Relaxed structures from a DFT study of B at the coincidence interface of Ir(111) with O-terminated α-quartz SiO2(0001)

They can include metastable forms and reference structures, such as a clean host or a free molecule. Learned potentials proposed many of the starting structures, and made any amorphous part.

A slab (BIr78O48Si20), relaxed in r2SCAN with the first 25 atoms held:
147
Lattice="9.5154 2.3545 0 -6.7967 7.0634 0 0 0 35.48" pbc="T T F"
Si 3.661 5.939 15.06
Si 1.976 1.242 15.155
Si 6.921 3.018 15.202
Si -1.114 5.531 15.216
O 3.867 4.544 15.885
O -5.101 6.904 15.916
O 6.925 4.425 15.984
O 2.847 6.952 16.038
O -1.066 4.178 16.082
O 1.692 2.418 16.311
O -1.355 6.789 16.251
O 6.952 1.861 16.377
Ir 4.201 4.455 17.87
Ir -5.232 6.776 17.913
Ir 0.219 2.044 17.989
Ir 2.89 2.078 17.992
Ir 5.61 2.068 18.002
Ir 8.272 2.054 17.991
Ir -3.903 4.432 18.013
Ir -1.19 4.361 18.028
Ir 1.52 4.444 18.036
Ir 6.935 4.45 17.953
Ir -2.529 6.747 17.958
Ir 0.112 6.715 18.015
Ir 2.864 6.812 17.964
O -1.04 1.636 6.501
O 3.729 2.915 6.5
O -4.23 4.869 6.528
O 0.677 6.346 6.51
O -1.401 2.832 7.516
O -4.854 6.015 7.463
O 0.123 7.463 7.528
O 3.145 3.934 7.602
Si -0.588 1.528 8.052
Si 4.141 2.728 8.055
Si -3.88 4.883 8.109
Si 0.961 6.188 8.095
O 0.941 1.611 8.491
O 5.607 3.061 8.58
O -2.447 5.328 8.648
O 2.395 6.426 8.742
O 3.526 1.546 8.961
O 0.174 5.121 9.008
O 8.184 2.909 9.092
O 4.988 6.158 9.124
Si 2.059 1.342 9.617
Si 6.705 2.782 9.726
Si -1.277 5.022 9.712
Si 3.526 6.045 9.821
O -4.831 6.917 10.247
O -1.458 3.533 10.308
O -0.257 8.361 10.318
O 3.299 4.566 10.437
O 1.865 2.394 10.828
O 6.531 3.852 10.933
O -1.366 6.075 10.935
O 3.448 7.108 11.032
Si -2.211 2.788 11.531
Si -5.529 6.186 11.521
Si -0.685 7.407 11.544
Si 2.509 3.68 11.555
O -6.775 7.065 12.049
O 1.282 4.504 12.216
O -3.248 3.762 12.28
O 0.667 7.043 12.356
O -1.779 8.108 12.486
O -1.098 2.33 12.597
O 3.566 3.222 12.682
O -4.463 6.012 12.727
Si -0.341 1.057 13.213
Si 1.255 5.795 13.2
Si -3.583 4.848 13.437
Si 4.416 2.134 13.512
O 2.784 5.937 13.696
O 1.01 1.569 13.916
O -2.246 5.497 14.062
O 8.233 2.719 14.318
O 5.638 2.868 14.254
O 0.323 5.648 14.5
O 3.489 1.397 14.612
O 5.119 6.504 14.638
Ir -1.186 1.299 20.098
Ir 4.238 1.305 20.116
Ir 5.588 3.657 20.107
Ir -3.913 6.015 20.118
Ir 1.523 6.013 20.111
Ir 4.231 6.007 20.133
Ir 2.893 8.37 20.095
Ir 1.532 1.281 20.175
Ir -2.565 3.632 20.155
Ir 0.166 3.64 20.185
Ir 2.9 3.654 20.164
Ir -1.205 5.981 20.192
Ir 0.16 8.352 20.215
Ir 0.164 0.496 22.353
Ir -1.205 2.843 22.351
Ir 1.53 2.848 22.384
Ir 6.959 2.849 22.383
Ir 4.242 2.851 22.354
Ir -2.561 5.213 22.375
Ir 0.16 5.202 22.373
Ir 2.895 5.209 22.365
Ir 5.597 5.199 22.373
Ir -3.918 7.553 22.359
Ir -1.192 7.567 22.394
Ir 1.529 7.556 22.358
Ir 4.242 7.552 22.381
Ir 0.172 2.068 24.593
Ir 2.886 2.065 24.601
Ir 5.602 2.064 24.608
Ir 8.321 2.072 24.596
Ir -3.917 4.419 24.6
Ir -1.194 4.422 24.6
Ir 1.519 4.419 24.597
Ir 4.239 4.421 24.602
Ir 6.966 4.423 24.598
Ir -5.273 6.772 24.596
Ir -2.559 6.767 24.597
Ir 0.169 6.771 24.6
Ir 2.877 6.779 24.591
Ir -1.207 1.29 26.802
Ir 1.532 1.283 26.807
Ir 4.256 1.286 26.799
Ir -2.561 3.625 26.805
Ir 0.164 3.631 26.805
Ir 2.9 3.639 26.812
Ir 5.601 3.638 26.804
Ir -3.918 5.985 26.809
Ir -1.194 5.994 26.806
Ir 1.531 5.995 26.794
Ir 4.242 5.978 26.817
Ir 0.156 8.358 26.823
Ir 2.881 8.353 26.797
Ir 0.178 0.504 28.976
Ir 4.163 2.795 29.039
Ir 7.05 2.811 29.042
Ir -1.161 2.875 28.967
Ir 1.517 2.854 28.985
Ir -2.551 5.22 28.982
Ir 0.166 5.203 28.972
Ir 2.843 5.22 28.971
Ir 5.599 5.302 29.042
Ir -3.91 7.547 28.98
Ir -1.189 7.516 28.971
Ir 1.537 7.556 28.98
Ir 4.23 7.567 28.983
B 5.602 3.635 30.157

A slab (BIr78O48Si20), relaxed in r2SCAN with the first 25 atoms held:
147
Lattice="9.5154 2.3545 0 -6.7967 7.0634 0 0 0 35.48" pbc="T T F"
Si 3.661 5.939 15.06
Si 1.976 1.242 15.155
Si 6.921 3.018 15.202
Si -1.114 5.531 15.216
O 3.867 4.544 15.885
O -5.101 6.904 15.916
O 6.925 4.425 15.984
O 2.847 6.952 16.038
O -1.066 4.178 16.082
O 1.692 2.418 16.311
O -1.355 6.789 16.251
O 6.952 1.861 16.377
Ir 4.201 4.455 17.87
Ir -5.232 6.776 17.913
Ir 0.219 2.044 17.989
Ir 2.89 2.078 17.992
Ir 5.61 2.068 18.002
Ir 8.272 2.054 17.991
Ir -3.903 4.432 18.013
Ir -1.19 4.361 18.028
Ir 1.52 4.444 18.036
Ir 6.935 4.45 17.953
Ir -2.529 6.747 17.958
Ir 0.112 6.715 18.015
Ir 2.864 6.812 17.964
O 5.159 3.775 6.102
O -1.01 1.649 6.331
B 5.483 4.903 6.41
O 1.309 5.524 6.426
O 5.808 6.122 6.771
O 0.646 6.566 7.089
O -0.719 2.811 7.375
O -4.672 5.981 7.798
Si -0.986 1.296 7.921
O 2.561 4.039 8.091
Si -3.758 4.693 8.107
Si 1.543 5.333 8.101
O 2.725 1.424 8.197
O -2.287 5.177 8.524
O 0.222 0.509 8.592
O 7.16 3.286 8.632
Si -4.984 7.276 8.705
O 2.46 6.427 8.895
Si 3.074 2.802 8.958
O 0.3 4.861 9.035
O 4.658 2.879 9.275
O 5.073 6.208 9.318
Si -1.167 4.924 9.66
Si 6.158 2.879 9.831
Si 3.601 6.226 10.014
O -1.488 3.491 10.35
O -4.646 6.993 10.274
O 2.251 2.732 10.388
O -0.25 8.474 10.378
O -1.283 6.079 10.794
O 3.473 4.897 10.892
O 6.375 3.922 11.055
O 3.413 7.396 11.088
Si -5.462 6.424 11.547
Si -0.625 7.375 11.494
Si -2.317 2.855 11.576
Si 2.609 3.741 11.594
O 0.101 0.309 11.983
O -3.326 3.926 12.238
O 1.274 4.353 12.298
O 0.731 6.939 12.271
O -1.692 7.982 12.55
O -1.261 2.434 12.73
O 3.543 3.044 12.697
O -4.479 6.191 12.824
Si -0.379 1.193 13.239
Si 1.255 5.718 13.187
Si -3.627 4.952 13.447
Si 4.449 2.02 13.526
O 2.779 5.873 13.707
O 0.967 1.67 13.984
O -2.263 5.516 14.091
O 8.235 2.73 14.306
O 5.624 2.824 14.282
O 0.312 5.661 14.491
O 3.499 1.324 14.641
O 5.096 6.55 14.635
Ir -1.188 1.297 20.098
Ir 4.238 1.304 20.118
Ir 5.588 3.657 20.107
Ir -3.914 6.014 20.117
Ir 1.525 6.014 20.11
Ir 4.231 6.008 20.133
Ir 2.893 8.371 20.096
Ir 1.532 1.28 20.175
Ir -2.566 3.63 20.155
Ir 0.166 3.637 20.182
Ir 2.902 3.654 20.163
Ir -1.207 5.981 20.189
Ir 0.159 8.353 20.214
Ir 0.164 0.496 22.354
Ir -1.202 2.847 22.352
Ir 1.529 2.849 22.383
Ir 4.241 2.85 22.355
Ir 6.96 2.848 22.384
Ir -2.561 5.212 22.375
Ir 0.16 5.202 22.366
Ir 2.889 5.209 22.366
Ir 5.596 5.2 22.375
Ir -3.919 7.551 22.36
Ir -1.192 7.562 22.394
Ir 1.526 7.556 22.358
Ir 4.24 7.552 22.383
Ir 0.165 2.065 24.597
Ir 2.883 2.066 24.604
Ir 5.6 2.067 24.607
Ir 8.319 2.071 24.6
Ir -3.917 4.419 24.602
Ir -1.198 4.417 24.601
Ir 1.523 4.419 24.598
Ir 4.242 4.418 24.601
Ir 6.96 4.42 24.597
Ir -5.275 6.773 24.594
Ir -2.558 6.773 24.602
Ir 0.165 6.775 24.6
Ir 2.883 6.775 24.595
Ir -1.197 1.284 26.803
Ir 1.523 1.281 26.811
Ir 4.242 1.28 26.801
Ir -2.558 3.64 26.805
Ir 0.163 3.635 26.804
Ir 2.881 3.636 26.813
Ir 5.599 3.638 26.806
Ir -3.919 5.989 26.812
Ir -1.193 5.991 26.807
Ir 1.525 5.994 26.795
Ir 4.239 5.99 26.821
Ir 0.165 8.346 26.823
Ir 2.882 8.348 26.8
Ir 0.164 0.499 28.976
Ir -1.195 2.848 28.975
Ir 4.243 2.85 28.975
Ir 1.523 2.857 28.983
Ir 6.959 2.857 28.981
Ir -2.553 5.213 28.978
Ir 0.166 5.203 28.975
Ir 2.878 5.205 28.98
Ir 5.609 5.207 28.98
Ir -3.912 7.561 28.978
Ir -1.197 7.556 28.979
Ir 1.528 7.562 28.977
Ir 4.238 7.559 28.982

A slab (Ir78O48Si20), relaxed in r2SCAN with the first 25 atoms held:
146
Lattice="9.5154 2.3545 0 -6.7967 7.0634 0 0 0 35.48" pbc="T T F"
Si 3.661 5.939 15.06
Si 1.976 1.242 15.155
Si 6.921 3.018 15.202
Si -1.114 5.531 15.216
O 3.867 4.544 15.885
O -5.101 6.904 15.916
O 6.925 4.425 15.984
O 2.847 6.952 16.038
O -1.066 4.178 16.082
O 1.692 2.418 16.311
O -1.355 6.789 16.251
O 6.952 1.861 16.377
Ir 4.201 4.455 17.87
Ir -5.232 6.776 17.913
Ir 0.219 2.044 17.989
Ir 2.89 2.078 17.992
Ir 5.61 2.068 18.002
Ir 8.272 2.054 17.991
Ir -3.903 4.432 18.013
Ir -1.19 4.361 18.028
Ir 1.52 4.444 18.036
Ir 6.935 4.45 17.953
Ir -2.529 6.747 17.958
Ir 0.112 6.715 18.015
Ir 2.864 6.812 17.964
O -0.983 1.514 6.269
O 1.404 5.578 6.396
O 4.656 5.651 6.498
O -3.652 3.801 6.725
O 0.694 6.596 7.066
O -0.816 2.766 7.245
O -4.723 6.001 7.813
Si -1.024 1.277 7.877
O 2.565 4.043 8.082
Si -3.785 4.74 8.142
Si 1.559 5.354 8.072
O 2.699 1.436 8.201
O -2.3 5.202 8.514
O 0.189 0.567 8.63
O 7.117 3.256 8.573
Si -5.024 7.304 8.722
O 2.433 6.425 8.941
Si 3.054 2.812 8.967
O 0.284 4.847 8.954
O 4.643 2.864 9.265
O 5.064 6.214 9.317
Si -1.155 4.933 9.632
Si 6.15 2.88 9.81
Si 3.596 6.218 10.029
O -1.483 3.503 10.323
O -4.66 7 10.279
O 2.234 2.743 10.394
O -0.246 8.487 10.378
O -1.251 6.085 10.767
O 3.493 4.883 10.899
O 6.381 3.94 11.016
O 3.428 7.384 11.109
Si -0.617 7.383 11.489
Si -2.308 2.865 11.553
Si 2.607 3.743 11.604
Si -5.462 6.421 11.559
O 0.097 0.299 11.989
O -3.314 3.934 12.222
O 1.273 4.366 12.293
O 0.735 6.952 12.275
O -1.698 7.977 12.538
O -1.254 2.434 12.704
O 3.537 3.035 12.7
O -4.469 6.196 12.827
Si -0.378 1.197 13.236
Si 1.255 5.728 13.189
Si -3.622 4.949 13.443
Si 4.449 2.012 13.526
O 2.779 5.874 13.706
O 0.97 1.674 13.98
O -2.258 5.512 14.086
O 8.235 2.74 14.304
O 5.628 2.816 14.275
O 0.312 5.666 14.491
O 3.5 1.318 14.64
O 5.097 6.543 14.623
Ir -1.187 1.298 20.098
Ir 4.238 1.304 20.117
Ir 5.588 3.657 20.107
Ir -3.914 6.014 20.118
Ir 1.525 6.014 20.11
Ir 4.231 6.008 20.133
Ir 2.893 8.371 20.096
Ir 1.533 1.28 20.175
Ir -2.566 3.63 20.155
Ir 0.166 3.637 20.182
Ir 2.902 3.655 20.163
Ir -1.207 5.981 20.19
Ir 0.159 8.353 20.215
Ir 0.164 0.497 22.354
Ir -1.202 2.848 22.352
Ir 1.529 2.85 22.383
Ir 6.96 2.848 22.384
Ir 4.241 2.85 22.355
Ir -2.561 5.212 22.375
Ir 0.16 5.202 22.366
Ir 2.89 5.209 22.366
Ir 5.596 5.2 22.375
Ir -3.919 7.552 22.36
Ir -1.192 7.562 22.394
Ir 1.527 7.556 22.358
Ir 4.241 7.553 22.383
Ir 0.165 2.066 24.597
Ir 2.884 2.067 24.604
Ir 5.601 2.067 24.607
Ir 8.32 2.071 24.6
Ir -3.917 4.419 24.602
Ir -1.197 4.418 24.601
Ir 1.523 4.419 24.598
Ir 4.242 4.419 24.601
Ir 6.961 4.42 24.597
Ir -5.275 6.774 24.594
Ir -2.558 6.774 24.602
Ir 0.166 6.776 24.6
Ir 2.883 6.775 24.595
Ir -1.197 1.284 26.803
Ir 1.524 1.282 26.811
Ir 4.243 1.28 26.801
Ir -2.557 3.641 26.805
Ir 0.164 3.636 26.804
Ir 2.882 3.637 26.813
Ir 5.599 3.638 26.807
Ir -3.918 5.99 26.812
Ir -1.192 5.992 26.807
Ir 1.525 5.995 26.795
Ir 4.24 5.99 26.821
Ir 0.165 8.346 26.823
Ir 2.882 8.349 26.8
Ir 0.164 0.5 28.976
Ir -1.195 2.849 28.975
Ir 1.524 2.857 28.983
Ir 4.244 2.85 28.975
Ir 6.959 2.857 28.981
Ir -2.553 5.214 28.978
Ir 0.166 5.203 28.975
Ir 2.878 5.206 28.98
Ir 5.609 5.207 28.98
Ir -3.912 7.562 28.978
Ir -1.196 7.557 28.98
Ir 1.529 7.562 28.977
Ir 4.239 7.559 28.982

A slab (BIr78O48Si20), relaxed in r2SCAN with the first 25 atoms held:
147
Lattice="9.5154 2.3545 0 -6.7967 7.0634 0 0 0 35.48" pbc="T T F"
Si 3.661 5.939 15.06
Si 1.976 1.242 15.155
Si 6.921 3.018 15.202
Si -1.114 5.531 15.216
O 3.867 4.544 15.885
O -5.101 6.904 15.916
O 6.925 4.425 15.984
O 2.847 6.952 16.038
O -1.066 4.178 16.082
O 1.692 2.418 16.311
O -1.355 6.789 16.251
O 6.952 1.861 16.377
Ir 4.201 4.455 17.87
Ir -5.232 6.776 17.913
Ir 0.219 2.044 17.989
Ir 2.89 2.078 17.992
Ir 5.61 2.068 18.002
Ir 8.272 2.054 17.991
Ir -3.903 4.432 18.013
Ir -1.19 4.361 18.028
Ir 1.52 4.444 18.036
Ir 6.935 4.45 17.953
Ir -2.529 6.747 17.958
Ir 0.112 6.715 18.015
Ir 2.864 6.812 17.964
O 7.408 1.978 6.567
O 7.663 3.401 6.627
O -3.194 5.134 6.703
O 0.985 5.174 6.729
O -1.92 7.763 6.83
O -3.896 6.329 7.205
B -3.138 7.489 7.379
Si -0.615 8.432 7.528
O -1.878 3.115 7.888
Si -1.105 1.69 7.981
Si -2.964 4.299 8.122
Si 1.082 5.891 8.141
O 3.033 1.344 8.168
O 0.502 1.809 8.17
O 0.176 7.242 8.261
O 5.688 2.489 8.622
O 2.607 6.261 8.566
O 5.213 6.094 8.856
O -2.23 5.373 9.093
Si 1.759 1.46 9.156
O 8.083 3.116 9.271
O 0.454 4.974 9.355
Si 3.784 6.047 9.635
Si 6.637 2.799 9.902
Si -0.99 4.99 10.054
O -5.116 7.169 10.056
O 2 2.601 10.273
O 3.557 4.664 10.449
O -1.272 3.508 10.627
O 3.695 7.173 10.797
O -0.121 8.551 10.8
O 6.3 4.047 10.874
O -1.096 6.062 11.25
Si 2.658 3.639 11.305
Si -5.497 6.284 11.347
Si -2.276 2.771 11.636
Si -0.443 7.4 11.84
O 1.422 4.341 12.136
O 2.739 9.323 12.078
O 3.64 2.901 12.392
O -3.264 3.801 12.359
O -4.373 6.133 12.547
O 0.981 6.978 12.467
O -1.317 2.106 12.741
O -1.506 7.932 12.916
Si 1.34 5.582 13.177
Si -0.378 0.917 13.253
Si -3.622 4.966 13.403
Si 4.47 2.106 13.52
O 2.843 5.666 13.727
O 0.959 1.511 13.941
O -2.313 5.551 14.143
O 5.603 3.001 14.271
O 8.245 2.567 14.403
O 0.294 5.483 14.417
O 3.476 1.489 14.645
O 5.029 6.667 14.611
Ir -1.188 1.298 20.098
Ir 4.237 1.304 20.118
Ir 5.588 3.657 20.107
Ir -3.915 6.014 20.117
Ir 1.525 6.015 20.11
Ir 4.23 6.008 20.133
Ir 2.892 8.371 20.096
Ir 1.532 1.28 20.174
Ir -2.566 3.63 20.154
Ir 0.165 3.638 20.181
Ir 2.902 3.655 20.163
Ir -1.208 5.981 20.189
Ir 0.158 8.353 20.214
Ir 0.163 0.497 22.354
Ir -1.202 2.848 22.352
Ir 1.528 2.849 22.383
Ir 4.24 2.85 22.356
Ir 6.959 2.848 22.384
Ir -2.561 5.212 22.375
Ir 0.16 5.202 22.366
Ir 2.889 5.209 22.366
Ir 5.596 5.2 22.375
Ir -3.92 7.552 22.361
Ir -1.192 7.562 22.394
Ir 1.526 7.556 22.358
Ir 4.24 7.553 22.382
Ir 0.165 2.066 24.597
Ir 2.883 2.067 24.604
Ir 5.6 2.067 24.607
Ir 8.319 2.071 24.6
Ir -3.918 4.419 24.602
Ir -1.198 4.418 24.601
Ir 1.523 4.419 24.598
Ir 4.241 4.419 24.601
Ir 6.96 4.42 24.597
Ir -5.275 6.773 24.594
Ir -2.559 6.773 24.602
Ir 0.165 6.775 24.6
Ir 2.882 6.775 24.595
Ir -1.197 1.284 26.803
Ir 1.523 1.282 26.811
Ir 4.242 1.28 26.801
Ir -2.558 3.641 26.805
Ir 0.163 3.636 26.804
Ir 2.881 3.637 26.813
Ir 5.599 3.638 26.807
Ir -3.919 5.99 26.812
Ir -1.193 5.991 26.807
Ir 1.524 5.994 26.795
Ir 4.239 5.99 26.822
Ir 0.165 8.346 26.823
Ir 2.882 8.349 26.8
Ir 0.164 0.5 28.976
Ir -1.196 2.849 28.975
Ir 1.523 2.857 28.983
Ir 4.243 2.85 28.975
Ir 6.958 2.857 28.981
Ir -2.553 5.214 28.978
Ir 0.166 5.203 28.975
Ir 2.878 5.206 28.98
Ir 5.608 5.207 28.98
Ir -3.913 7.562 28.978
Ir -1.197 7.557 28.979
Ir 1.528 7.562 28.978
Ir 4.238 7.559 28.982

A slab (Ir78O48Si20), relaxed in r2SCAN with the first 25 atoms held:
146
Lattice="9.5154 2.3545 0 -6.7967 7.0634 0 0 0 35.48" pbc="T T F"
Si 3.661 5.939 15.06
Si 1.976 1.242 15.155
Si 6.921 3.018 15.202
Si -1.114 5.531 15.216
O 3.867 4.544 15.885
O -5.101 6.904 15.916
O 6.925 4.425 15.984
O 2.847 6.952 16.038
O -1.066 4.178 16.082
O 1.692 2.418 16.311
O -1.355 6.789 16.251
O 6.952 1.861 16.377
Ir 4.201 4.455 17.87
Ir -5.232 6.776 17.913
Ir 0.219 2.044 17.989
Ir 2.89 2.078 17.992
Ir 5.61 2.068 18.002
Ir 8.272 2.054 17.991
Ir -3.903 4.432 18.013
Ir -1.19 4.361 18.028
Ir 1.52 4.444 18.036
Ir 6.935 4.45 17.953
Ir -2.529 6.747 17.958
Ir 0.112 6.715 18.015
Ir 2.864 6.812 17.964
O 5.256 1.559 6.108
O 7.871 3.617 6.63
O 7.788 2.196 6.737
O 1.047 5.08 6.74
O -3.444 5.642 7.075
Si 6.28 1.612 7.301
O -4.45 6.486 7.603
O -1.933 3.37 7.907
O 0.033 7.277 7.908
Si -1.078 1.962 8.033
Si 0.967 5.953 8.061
O -3.869 7.757 8.092
O 0.544 1.988 8.217
Si -3.092 4.473 8.272
O 5.756 2.543 8.57
O 2.438 6.383 8.636
O 5.068 6.134 8.796
Si 1.752 1.386 9.134
O 8.083 3.34 9.279
O 0.267 5.107 9.288
O -2.453 5.415 9.408
Si 3.667 6.105 9.628
Si 6.672 2.824 9.873
O 2.286 2.553 10.11
O -5.315 7.227 10.142
Si -1.071 5.026 10.152
O 3.55 4.708 10.419
O -1.254 3.501 10.665
O -0.023 8.508 10.693
O 3.661 7.184 10.829
O 6.294 4.007 10.928
Si 2.72 3.619 11.249
O -1.048 6.057 11.377
Si -5.567 6.283 11.412
Si -2.286 2.761 11.661
Si -0.354 7.433 11.829
O 1.45 4.302 12.062
O 2.67 9.285 12.159
O -3.264 3.825 12.349
O 3.673 2.906 12.366
O 1.06 6.966 12.448
O -4.397 6.15 12.561
O -1.338 2.116 12.788
O -1.403 8.016 12.892
Si 1.349 5.536 13.139
Si -0.394 0.929 13.296
Si -3.626 4.982 13.405
Si 4.491 2.123 13.512
O 2.835 5.598 13.741
O 0.956 1.528 13.945
O -2.332 5.578 14.158
O 5.594 3.031 14.287
O 8.253 2.56 14.44
O 0.265 5.451 14.354
O 3.472 1.48 14.604
O 5.017 6.669 14.595
Ir -1.187 1.297 20.098
Ir 4.238 1.304 20.118
Ir 5.589 3.657 20.107
Ir -3.913 6.014 20.117
Ir 1.526 6.014 20.11
Ir 4.231 6.007 20.133
Ir 2.893 8.371 20.096
Ir 1.533 1.28 20.175
Ir -2.565 3.629 20.155
Ir 0.167 3.637 20.182
Ir 2.904 3.654 20.163
Ir -1.206 5.981 20.19
Ir 0.16 8.353 20.214
Ir 0.166 0.496 22.354
Ir -1.2 2.847 22.352
Ir 1.53 2.849 22.383
Ir 4.243 2.849 22.356
Ir 6.962 2.847 22.384
Ir -2.559 5.212 22.375
Ir 0.162 5.201 22.365
Ir 2.892 5.208 22.366
Ir 5.598 5.199 22.375
Ir -3.918 7.551 22.361
Ir -1.19 7.561 22.394
Ir 1.528 7.556 22.358
Ir 4.242 7.552 22.382
Ir 0.168 2.064 24.597
Ir 2.886 2.065 24.604
Ir 5.603 2.066 24.607
Ir 8.322 2.07 24.6
Ir -3.914 4.418 24.602
Ir -1.195 4.417 24.601
Ir 1.526 4.418 24.598
Ir 4.244 4.418 24.601
Ir 6.963 4.419 24.597
Ir -5.272 6.772 24.594
Ir -2.555 6.772 24.602
Ir 0.169 6.774 24.6
Ir 2.886 6.774 24.595
Ir -1.194 1.283 26.803
Ir 1.527 1.28 26.811
Ir 4.246 1.279 26.801
Ir -2.554 3.639 26.805
Ir 0.167 3.634 26.804
Ir 2.885 3.635 26.813
Ir 5.602 3.637 26.806
Ir -3.915 5.988 26.812
Ir -1.189 5.99 26.807
Ir 1.528 5.993 26.795
Ir 4.243 5.989 26.822
Ir 0.169 8.345 26.823
Ir 2.885 8.347 26.8
Ir 0.168 0.498 28.976
Ir -1.191 2.847 28.975
Ir 4.247 2.849 28.975
Ir 1.527 2.856 28.983
Ir 6.963 2.856 28.981
Ir -2.549 5.212 28.978
Ir 0.17 5.202 28.975
Ir 2.882 5.204 28.98
Ir 5.613 5.206 28.98
Ir -3.909 7.56 28.978
Ir -1.193 7.555 28.979
Ir 1.532 7.561 28.978
Ir 4.242 7.558 28.982

A slab (BIr78O48Si20, net moment 0.8 μB), relaxed in r2SCAN with the first 25 atoms held:
147
Lattice="9.5154 2.3545 0 -6.7967 7.0634 0 0 0 35.48" pbc="T T F"
Si 3.661 5.939 15.06
Si 1.976 1.242 15.155
Si 6.921 3.018 15.202
Si -1.114 5.531 15.216
O 3.867 4.544 15.885
O -5.101 6.904 15.916
O 6.925 4.425 15.984
O 2.847 6.952 16.038
O -1.066 4.178 16.082
O 1.692 2.418 16.311
O -1.355 6.789 16.251
O 6.952 1.861 16.377
Ir 4.201 4.455 17.87
Ir -5.232 6.776 17.913
Ir 0.219 2.044 17.989
Ir 2.89 2.078 17.992
Ir 5.61 2.068 18.002
Ir 8.272 2.054 17.991
Ir -3.903 4.432 18.013
Ir -1.19 4.361 18.028
Ir 1.52 4.444 18.036
Ir 6.935 4.45 17.953
Ir -2.529 6.747 17.958
Ir 0.112 6.715 18.015
Ir 2.864 6.812 17.964
B -1.25 2.024 6.159
O -0.626 0.824 6.354
O 3.763 2.865 6.495
O -4.249 4.895 6.544
O 0.681 6.34 6.495
O -1.306 2.721 7.35
O -4.869 6.056 7.476
O 0.115 7.466 7.502
O 3.168 3.915 7.562
Si -0.504 1.349 7.937
Si 4.156 2.719 8.061
Si -3.904 4.924 8.127
Si 0.95 6.197 8.084
O 0.968 1.601 8.486
O 5.628 3.068 8.563
O -2.457 5.343 8.642
O 2.385 6.425 8.733
O 3.544 1.555 8.986
O 8.188 2.899 9.05
O 0.16 5.12 8.98
O 4.973 6.179 9.126
Si 2.071 1.343 9.631
Si 6.722 2.779 9.718
Si -1.284 5.023 9.702
Si 3.511 6.052 9.823
O -4.824 6.915 10.249
O -1.467 3.539 10.296
O -0.245 8.359 10.303
O 3.294 4.568 10.426
O 1.863 2.4 10.83
O 6.554 3.849 10.92
O -1.36 6.081 10.921
O 3.428 7.118 11.027
Si -2.204 2.793 11.525
Si -5.532 6.188 11.527
Si -0.682 7.412 11.538
Si 2.509 3.687 11.557
O 0.023 0.014 12.041
O 1.282 4.514 12.208
O -3.251 3.758 12.271
O 0.668 7.049 12.351
O -1.782 8.119 12.466
O -1.089 2.34 12.588
O 3.571 3.23 12.675
O -4.463 6.005 12.724
Si -0.341 1.066 13.213
Si 1.256 5.802 13.201
Si -3.58 4.842 13.437
Si 4.417 2.136 13.508
O 2.786 5.941 13.691
O 1.012 1.571 13.912
O -2.241 5.494 14.053
O 5.641 2.865 14.246
O 8.229 2.723 14.307
O 0.321 5.652 14.495
O 3.486 1.395 14.598
O 5.121 6.498 14.632
Ir -1.187 1.298 20.098
Ir 4.237 1.306 20.116
Ir 5.587 3.658 20.107
Ir -3.914 6.015 20.118
Ir 1.524 6.014 20.11
Ir 4.231 6.008 20.134
Ir 2.892 8.372 20.095
Ir 1.532 1.28 20.176
Ir -2.567 3.63 20.155
Ir 0.166 3.638 20.183
Ir 2.901 3.655 20.165
Ir -1.207 5.981 20.191
Ir 0.158 8.353 20.215
Ir 0.163 0.497 22.354
Ir -1.202 2.848 22.352
Ir 6.959 2.849 22.384
Ir 1.529 2.85 22.383
Ir 4.241 2.851 22.355
Ir -2.561 5.213 22.374
Ir 0.16 5.203 22.366
Ir 2.889 5.21 22.366
Ir 5.596 5.201 22.374
Ir -3.919 7.553 22.36
Ir -1.192 7.563 22.394
Ir 1.526 7.557 22.357
Ir 4.24 7.554 22.382
Ir 0.165 2.066 24.597
Ir 2.883 2.067 24.604
Ir 5.6 2.068 24.607
Ir 8.319 2.072 24.6
Ir -3.917 4.42 24.602
Ir -1.198 4.419 24.601
Ir 1.523 4.42 24.598
Ir 4.242 4.42 24.601
Ir 6.96 4.421 24.597
Ir -5.275 6.774 24.594
Ir -2.558 6.774 24.601
Ir 0.166 6.776 24.6
Ir 2.882 6.776 24.595
Ir -1.197 1.285 26.803
Ir 1.523 1.283 26.811
Ir 4.242 1.281 26.801
Ir -2.558 3.641 26.805
Ir 0.163 3.636 26.804
Ir 2.881 3.638 26.813
Ir 5.599 3.639 26.807
Ir -3.919 5.991 26.812
Ir -1.193 5.992 26.807
Ir 1.525 5.995 26.795
Ir 4.239 5.991 26.821
Ir 0.165 8.347 26.823
Ir 2.882 8.349 26.8
Ir 0.164 0.5 28.976
Ir -1.195 2.85 28.975
Ir 1.523 2.858 28.983
Ir 4.244 2.851 28.976
Ir 6.958 2.858 28.981
Ir -2.553 5.215 28.978
Ir 0.166 5.204 28.975
Ir 2.878 5.207 28.98
Ir 5.609 5.208 28.98
Ir -3.912 7.563 28.978
Ir -1.197 7.558 28.98
Ir 1.528 7.563 28.978
Ir 4.238 7.56 28.982
